Relaxed crystal structures

Ag7CdIn4 (C2/m), relaxed in r2SCAN:
{"group": "C2/m", "cell": {"a": 18.852, "b": 4.648, "c": 5.629, "beta": 103.25}, "sites": [["Ag", "2a", 0, 0, 0], ["Ag", "4i", 0.2177, 0, 0.8648], ["Ag", "4i", 0.2949, 0, 0.4525], ["Ag", "4i", 0.4503, 0, 0.6973], ["Cd", "2c", 0, 0, 0.5], ["In", "4i", 0.1458, 0, 0.2724], ["In", "4i", 0.3902, 0, 0.1369]]}

Ag9In4 (P-43m), relaxed in r2SCAN:
{"group": "P-43m", "cell": {"a": 9.927}, "sites": [["In", "4e", 0.1214, 0.1214, 0.1214], ["Ag", "4e", 0.8292, 0.8292, 0.8292], ["Ag", "6f", 0.3569, 0, 0], ["Ag", "12i", 0.3169, 0.3169, 0.0301], ["Ag", "4e", 0.6049, 0.6049, 0.6049], ["Ag", "4e", 0.3255, 0.3255, 0.3255], ["Ag", "6g", 0.8563, 0.5, 0.5], ["In", "12i", 0.81, 0.81, 0.5343]]}

Ag2Hg2In (P-3m1), relaxed in r2SCAN:
{"group": "P-3m1", "cell": {"a": 3.228, "c": 11.754}, "sites": [["In", "1a", 0, 0, 0], ["Ag", "2d", "1/3", "2/3", 0.1943], ["Hg", "2d", "1/3", "2/3", 0.6102]]}

Ag3Hg2In (P-3m1), relaxed in r2SCAN:
{"group": "P-3m1", "cell": {"a": 6.163, "c": 14.676}, "sites": [["In", "2d", "1/3", "2/3", 0.0781], ["Ag", "6i", 0.8387, 0.1613, 0.0789], ["In", "2d", "2/3", "1/3", 0.2326], ["Ag", "6i", 0.1634, 0.8366, 0.2374], ["Hg", "2d", "1/3", "2/3", 0.3976], ["Hg", "6i", 0.8336, 0.1664, 0.4095]]}

Ag6Hg3In2 (P-3), relaxed in r2SCAN:
{"group": "P-3", "cell": {"a": 5.905, "c": 14.939}, "sites": [["In", "2d", "1/3", "2/3", 0.079], ["Ag", "6g", 0.8326, 0.1621, 0.0814], ["In", "2d", "2/3", "1/3", 0.2503], ["Ag", "6g", 0.1683, 0.8372, 0.2407], ["Hg", "6g", 0.3265, -0.0142, 0.4197]]}

Ag10Hg3In3 (P-3m1), relaxed in r2SCAN:
{"group": "P-3m1", "cell": {"a": 6.032, "c": 19.381}, "sites": [["In", "2d", "1/3", "2/3", 0.0618], ["Ag", "6i", 0.8351, 0.1649, 0.0607], ["In", "2d", "2/3", "1/3", 0.1834], ["Ag", "6i", 0.1614, 0.8386, 0.1824], ["In", "2d", "1/3", "2/3", 0.2987], ["Ag", "6i", 0.8328, 0.1672, 0.3062], ["Ag", "2d", "2/3", "1/3", 0.4298], ["Hg", "6i", 0.1673, 0.8327, 0.4329]]}

Ag15AuHg3In5 (P-3m1), relaxed in r2SCAN:
{"group": "P-3m1", "cell": {"a": 6.011, "c": 28.94}, "sites": [["In", "2d", "1/3", "2/3", 0.041], ["Ag", "6i", 0.8355, 0.1645, 0.0409], ["In", "2d", "2/3", "1/3", 0.1228], ["Ag", "6i", 0.1644, 0.8356, 0.1229], ["In", "2d", "1/3", "2/3", 0.2053], ["Ag", "6i", 0.8355, 0.1645, 0.2046], ["In", "2d", "2/3", "1/3", 0.2867], ["Ag", "6i", 0.1617, 0.8383, 0.2865], ["In", "2d", "1/3", "2/3", 0.3649], ["Ag", "6i", 0.8338, 0.1662, 0.3693], ["Au", "2d", "2/3", "1/3", 0.4507], ["Hg", "6i", 0.1676, 0.8324, 0.455]]}

Ag3In (P63/mmc), relaxed in r2SCAN:
{"group": "P6_3/mmc", "cell": {"a": 5.944, "c": 4.795}, "sites": [["In", "2c", "1/3", "2/3", 0.25], ["Ag", "6h", 0.8354, 0.6708, 0.25]]}

Ag15AuHg3In5 (C2/m), relaxed in r2SCAN:
{"group": "C2/m", "cell": {"a": 10.426, "b": 5.978, "c": 29.146, "beta": 88.54}, "sites": [["In", "4i", 0.33, 0, 0.0409], ["Ag", "4i", 0.8324, 0, 0.0407], ["Ag", "8j", 0.5792, 0.253, 0.0408], ["In", "4i", 0.6589, 0, 0.1224], ["Ag", "4i", 0.1564, 0, 0.1226], ["Ag", "8j", 0.4098, 0.2531, 0.1223], ["In", "4i", 0.3193, 0, 0.2043], ["Ag", "4i", 0.8215, 0, 0.2039], ["Ag", "8j", 0.568, 0.2529, 0.2039], ["In", "4i", 0.6482, 0, 0.2856], ["Ag", "4i", 0.1451, 0, 0.2854], ["Ag", "8j", 0.3995, 0.2544, 0.2854], ["In", "4i", 0.3096, 0, 0.367], ["Ag", "4i", 0.8138, 0, 0.3664], ["Ag", "8j", 0.5562, 0.254, 0.3668], ["Au", "4i", 0.1452, 0, 0.4467], ["Hg", "4i", 0.6399, 0, 0.4464], ["Hg", "8j", 0.3909, 0.2555, 0.4598]]}

Ag18AuHg3In6 (C2/m), relaxed in r2SCAN:
{"group": "C2/m", "cell": {"a": 10.358, "b": 5.996, "c": 34.009, "beta": 88.6}, "sites": [["In", "4i", 0.664, 0, 0.035], ["Ag", "4i", 0.1609, 0, 0.035], ["Ag", "8j", 0.4148, 0.2531, 0.035], ["In", "4i", 0.3249, 0, 0.1051], ["Ag", "4i", 0.8276, 0, 0.1051], ["Ag", "8j", 0.5741, 0.2531, 0.1051], ["In", "4i", 0.6529, 0, 0.1752], ["Ag", "4i", 0.1505, 0, 0.1752], ["Ag", "8j", 0.4039, 0.2533, 0.1751], ["In", "4i", 0.3146, 0, 0.2453], ["Ag", "4i", 0.8163, 0, 0.2449], ["Ag", "8j", 0.563, 0.2537, 0.2452], ["In", "4i", 0.6421, 0, 0.3152], ["Ag", "4i", 0.1396, 0, 0.3151], ["Ag", "8j", 0.3938, 0.2547, 0.3149], ["In", "4i", 0.3057, 0, 0.3849], ["Ag", "4i", 0.8092, 0, 0.3843], ["Ag", "8j", 0.5516, 0.2543, 0.3852], ["Au", "4i", 0.1439, 0, 0.4537], ["Hg", "4i", 0.6382, 0, 0.4532], ["Hg", "8j", 0.3893, 0.2555, 0.4657]]}

Ag18AuHg3In6 (P63/m), relaxed in r2SCAN:
{"group": "P6_3/m", "cell": {"a": 15.838, "c": 4.838}, "sites": [["Au", "2c", "1/3", "2/3", 0.25], ["In", "6h", 0.4737, 0.5964, 0.25], ["In", "6h", 0.1913, 0.2359, 0.25], ["Hg", "6h", 0.3426, 0.1689, 0.25], ["Ag", "6h", 0.2661, 0.4554, 0.25], ["Ag", "6h", 0.1139, 0.0177, 0.25], ["Ag", "6h", 0.5516, 0.3119, 0.25], ["Ag", "6h", 0.4791, 0.0943, 0.25], ["Ag", "6h", 0.0473, 0.3131, 0.25], ["Ag", "6h", 0.4052, 0.3819, 0.25]]}
